Relaxed structures: P6/mmm TaB2(10-11) on R-3m KYS2(10-14)

8 cells of TaB2(10-11) on 3 of KYS2(10-14), with [10-1-2] along [20-2-1]; the film is strained by +1.5% and −2.0% in the plane and +0.5% along its normal. The learned potential PET-MAD placed the film on the substrate, for up to three pairs of terminations. DFT then relaxed up to 6 Å on each side of the interface, with the rest of the substrate held and the rest of the film rigid, and the same atoms of each slab alone.

The interface (96 B, 21 K, 42 S, 48 Ta and 21 Y atoms), relaxed in r2SCAN+rVV10:
228
Lattice="0 8.6315 0 -12.0796 0 0 0 0 44.8" pbc="T T F"
K -12.074 5.948 6.816
K -8.048 5.948 6.816
K -4.021 5.948 6.816
S -10.064 8.435 6.81
S -6.037 8.435 6.81
S -2.011 8.435 6.81
Y -8.053 1.541 7.193
Y -4.027 1.541 7.193
Y 0 1.541 7.193
S -10.065 3.459 7.162
S -6.038 3.459 7.162
S -2.012 3.459 7.162
S -8.053 1.663 9.838
S -4.026 1.663 9.838
S 0.001 1.663 9.838
Y -10.067 3.578 9.91
Y -6.04 3.578 9.91
Y -2.014 3.578 9.91
K -10.065 7.832 9.91
K -6.038 7.832 9.91
K -2.011 7.832 9.91
S -8.053 5.428 10.089
S -4.027 5.428 10.089
S 0 5.428 10.089
S -10.066 3.556 12.686
S -6.04 3.556 12.686
S -2.013 3.556 12.686
K -8.053 1.118 12.865
K -4.027 1.118 12.865
K 0 1.118 12.865
Y -8.053 5.434 12.865
Y -4.027 5.434 12.865
Y 0 5.434 12.865
S -10.066 7.311 13.045
S -6.04 7.311 13.045
S -2.013 7.311 13.045
S -8.053 5.435 15.624
S -4.027 5.435 15.624
S 0 5.435 15.624
K -10.066 2.996 15.803
K -6.04 2.996 15.803
K -2.013 2.996 15.803
Y -10.066 7.312 15.803
Y -6.04 7.312 15.803
Y -2.013 7.312 15.803
S -8.053 0.558 15.983
S -4.027 0.558 15.983
S 0 0.558 15.983
S -10.066 7.313 18.562
S -6.04 7.313 18.562
S -2.013 7.313 18.562
Y -8.053 0.559 18.741
Y -4.027 0.559 18.741
Y 0 0.559 18.741
K -8.053 4.875 18.741
K -4.027 4.875 18.741
K 0 4.875 18.741
S -10.066 2.437 18.921
S -6.04 2.437 18.921
S -2.013 2.437 18.921
S -4.014 0.545 21.458
S -0.01 0.545 21.459
S -8.052 0.559 21.45
K -10.033 6.712 21.636
K -6.069 6.712 21.636
Y -10.072 2.424 21.688
Y -6.03 2.425 21.689
Y -2.012 2.432 21.693
K -2.012 6.733 21.676
S -8.051 4.235 21.93
S -4.012 4.31 21.875
S -0.011 4.31 21.873
K -8.051 8.613 24.356
K -3.954 8.594 24.413
K -0.065 8.595 24.414
S -10.188 2.312 24.485
S -5.912 2.311 24.485
S -2.009 2.404 24.498
Y -12.002 4.307 24.634
Y -4.098 4.309 24.637
S -9.964 6.199 24.664
S -6.134 6.2 24.663
Y -8.049 4.285 24.777
S -2.009 6.197 24.956
B -9.542 3.921 27.069
B -6.547 3.921 27.068
B -3.513 3.933 27.092
B -0.496 3.933 27.092
B -11.07 8.243 27.058
B -5.019 8.243 27.058
B -8.045 8.253 27.057
B -2.005 8.293 27.075
B -9.551 0.239 27.34
B -6.538 0.239 27.339
Ta -11.021 2.081 27.349
Ta -5.068 2.081 27.349
Ta -2.005 2.086 27.289
Ta -9.59 6.406 27.268
Ta -6.499 6.406 27.267
B -3.521 0.261 27.37
B -0.488 0.261 27.37
Ta -3.459 6.418 27.378
Ta -0.55 6.418 27.379
Ta -8.044 2.084 27.461
B -11.061 4.552 27.475
B -8.044 4.564 27.491
B -5.028 4.552 27.475
B -2.005 4.523 27.572
B -3.515 1.395 29.023
B -0.494 1.395 29.023
B -11.062 5.708 29.024
B -8.044 5.728 29.009
B -5.027 5.708 29.024
B -9.559 1.375 29.063
B -6.53 1.375 29.063
B -2.005 5.697 29.056
Ta -3.525 3.829 29.395
Ta -0.484 3.829 29.395
Ta -9.552 3.867 29.411
Ta -6.536 3.867 29.411
Ta -8.044 8.139 29.408
Ta -11.073 8.159 29.407
Ta -5.015 8.159 29.408
Ta -2.005 8.184 29.414
B -11.062 1.972 29.722
B -8.044 1.969 29.725
B -5.027 1.972 29.722
B -2.005 1.975 29.706
B -9.557 6.301 29.706
B -6.532 6.301 29.706
B -3.515 6.293 29.722
B -0.494 6.293 29.722
B -11.061 3.143 31.125
B -8.044 3.145 31.126
B -5.028 3.143 31.125
B -2.005 3.146 31.116
B -9.556 7.458 31.118
B -6.533 7.458 31.118
B -3.516 7.464 31.119
B -0.493 7.464 31.119
Ta -9.555 1.273 31.482
Ta -6.534 1.273 31.482
Ta -3.516 1.274 31.481
Ta -0.492 1.274 31.481
Ta -11.066 5.585 31.47
Ta -8.044 5.587 31.476
Ta -5.023 5.585 31.47
Ta -2.005 5.585 31.465
B -9.554 3.709 31.824
B -6.534 3.709 31.824
B -3.514 3.709 31.824
B -0.495 3.709 31.824
B -11.064 8.025 31.824
B -8.044 8.025 31.824
B -5.024 8.025 31.824
B -2.005 8.025 31.824
B -11.064 0.527 33.215
B -8.044 0.527 33.215
B -5.024 0.527 33.215
B -2.005 0.527 33.215
B -9.554 4.843 33.215
B -6.534 4.843 33.215
B -3.514 4.843 33.215
B -0.495 4.843 33.215
Ta -11.064 2.959 33.563
Ta -8.044 2.959 33.563
Ta -5.024 2.959 33.563
Ta -2.004 2.959 33.563
Ta -9.554 7.274 33.563
Ta -6.534 7.274 33.563
Ta -3.514 7.274 33.563
Ta -0.494 7.274 33.563
B -9.554 1.085 33.908
B -6.534 1.085 33.908
B -3.514 1.085 33.908
B -0.495 1.085 33.908
B -11.064 5.4 33.908
B -8.044 5.4 33.908
B -5.024 5.4 33.908
B -2.004 5.4 33.908
B -9.554 2.239 35.296
B -6.534 2.239 35.296
B -3.514 2.239 35.296
B -0.494 2.239 35.296
B -11.064 6.555 35.296
B -8.044 6.555 35.296
B -5.024 6.555 35.296
B -2.004 6.555 35.296
Ta -11.063 0.358 35.631
Ta -8.043 0.358 35.631
Ta -5.023 0.358 35.631
Ta -2.003 0.358 35.631
Ta -9.553 4.674 35.631
Ta -6.533 4.674 35.631
Ta -3.513 4.674 35.631
Ta -0.493 4.674 35.631
B -11.063 2.832 35.981
B -8.043 2.832 35.981
B -5.023 2.832 35.981
B -2.003 2.832 35.981
B -9.553 7.147 35.981
B -6.533 7.147 35.981
B -3.513 7.147 35.981
B -0.494 7.147 35.981
Ta -9.553 2.072 37.622
Ta -6.533 2.072 37.622
Ta -3.513 2.072 37.622
Ta -0.493 2.072 37.622
Ta -11.063 6.388 37.622
Ta -8.043 6.388 37.622
Ta -5.023 6.388 37.622
Ta -2.003 6.388 37.622
B -11.063 3.942 37.658
B -8.043 3.942 37.658
B -5.023 3.942 37.658
B -2.003 3.942 37.658
B -9.553 8.258 37.658
B -6.533 8.258 37.658
B -3.513 8.258 37.658
B -0.493 8.258 37.658
B -11.063 0.28 38.029
B -8.043 0.28 38.029
B -5.023 0.28 38.029
B -2.003 0.28 38.029
B -9.553 4.595 38.029
B -6.533 4.595 38.029
B -3.513 4.595 38.029
B -0.493 4.595 38.029

The strained slab of P6/mmm TaB2(10-11) alone (96 B and 48 Ta atoms), relaxed in r2SCAN+rVV10:
144
Lattice="0 8.6315 0 -12.0796 0 0 0 0 25.6" pbc="T T F"
B -9.555 3.9 7.276
B -6.535 3.9 7.276
B -3.515 3.9 7.276
B -0.495 3.9 7.276
B -11.065 8.216 7.276
B -8.045 8.216 7.276
B -5.025 8.216 7.276
B -2.005 8.216 7.276
B -9.555 0.235 7.594
B -6.535 0.234 7.595
B -3.515 0.235 7.593
B -0.495 0.234 7.595
B -11.065 4.55 7.594
B -8.045 4.55 7.593
B -5.025 4.55 7.594
B -2.005 4.55 7.595
Ta -11.065 2.088 7.697
Ta -8.045 2.088 7.697
Ta -5.025 2.088 7.697
Ta -2.005 2.088 7.697
Ta -9.555 6.404 7.697
Ta -6.535 6.404 7.697
Ta -3.515 6.404 7.697
Ta -0.495 6.404 7.697
B -9.555 1.349 9.338
B -6.535 1.349 9.338
B -3.515 1.349 9.338
B -0.495 1.349 9.338
B -11.065 5.665 9.338
B -8.045 5.665 9.338
B -5.025 5.665 9.338
B -2.005 5.665 9.338
Ta -9.555 3.826 9.692
Ta -6.535 3.827 9.692
Ta -3.515 3.826 9.692
Ta -0.495 3.826 9.692
Ta -11.065 8.142 9.692
Ta -8.045 8.142 9.692
Ta -5.025 8.142 9.692
Ta -2.005 8.142 9.692
B -11.065 1.952 10.011
B -8.045 1.952 10.011
B -5.025 1.952 10.011
B -2.005 1.952 10.011
B -9.555 6.268 10.011
B -6.535 6.268 10.011
B -3.515 6.268 10.011
B -0.495 6.268 10.011
B -11.065 3.123 11.4
B -8.045 3.123 11.4
B -5.025 3.123 11.4
B -2.005 3.123 11.4
B -9.555 7.438 11.4
B -6.535 7.438 11.4
B -3.515 7.438 11.4
B -0.495 7.438 11.4
Ta -9.555 1.255 11.764
Ta -6.535 1.255 11.764
Ta -3.515 1.255 11.764
Ta -0.495 1.255 11.763
Ta -11.065 5.571 11.764
Ta -8.045 5.571 11.764
Ta -5.025 5.571 11.764
Ta -2.005 5.571 11.763
B -9.555 3.688 12.105
B -6.535 3.688 12.105
B -3.515 3.688 12.105
B -0.495 3.688 12.105
B -11.065 8.004 12.105
B -8.045 8.004 12.105
B -5.025 8.004 12.105
B -2.005 8.004 12.105
B -11.065 0.506 13.496
B -8.045 0.506 13.496
B -5.025 0.506 13.496
B -2.005 0.506 13.496
B -9.555 4.822 13.496
B -6.535 4.822 13.496
B -3.515 4.822 13.496
B -0.495 4.822 13.496
Ta -11.064 2.938 13.844
Ta -8.044 2.938 13.844
Ta -5.025 2.938 13.844
Ta -2.005 2.938 13.844
Ta -9.555 7.253 13.844
Ta -6.535 7.253 13.844
Ta -3.515 7.253 13.844
Ta -0.495 7.253 13.844
B -9.555 1.064 14.189
B -6.535 1.064 14.189
B -3.515 1.064 14.189
B -0.495 1.064 14.189
B -11.065 5.379 14.189
B -8.045 5.379 14.189
B -5.025 5.379 14.189
B -2.005 5.379 14.189
B -9.555 2.218 15.576
B -6.535 2.218 15.576
B -3.515 2.218 15.576
B -0.495 2.218 15.576
B -11.065 6.534 15.576
B -8.045 6.534 15.576
B -5.025 6.534 15.576
B -2.005 6.534 15.576
Ta -11.063 0.337 15.912
Ta -8.043 0.337 15.912
Ta -5.023 0.337 15.912
Ta -2.003 0.337 15.912
Ta -9.553 4.652 15.912
Ta -6.533 4.652 15.912
Ta -3.513 4.652 15.912
Ta -0.493 4.652 15.912
B -11.064 2.811 16.262
B -8.044 2.811 16.262
B -5.024 2.811 16.262
B -2.004 2.811 16.262
B -9.554 7.126 16.262
B -6.534 7.126 16.262
B -3.514 7.126 16.262
B -0.494 7.126 16.262
Ta -9.553 2.051 17.903
Ta -6.533 2.051 17.903
Ta -3.513 2.051 17.903
Ta -0.494 2.051 17.903
B -11.063 3.921 17.939
B -8.043 3.921 17.939
B -5.023 3.921 17.939
B -2.003 3.921 17.939
Ta -11.063 6.367 17.903
Ta -8.043 6.367 17.903
Ta -5.023 6.367 17.903
Ta -2.003 6.367 17.903
B -9.553 8.237 17.939
B -6.533 8.237 17.939
B -3.513 8.237 17.939
B -0.493 8.237 17.939
B -11.063 0.258 18.309
B -8.043 0.258 18.309
B -5.024 0.258 18.309
B -2.004 0.258 18.309
B -9.553 4.574 18.309
B -6.533 4.574 18.309
B -3.513 4.574 18.309
B -0.494 4.574 18.309
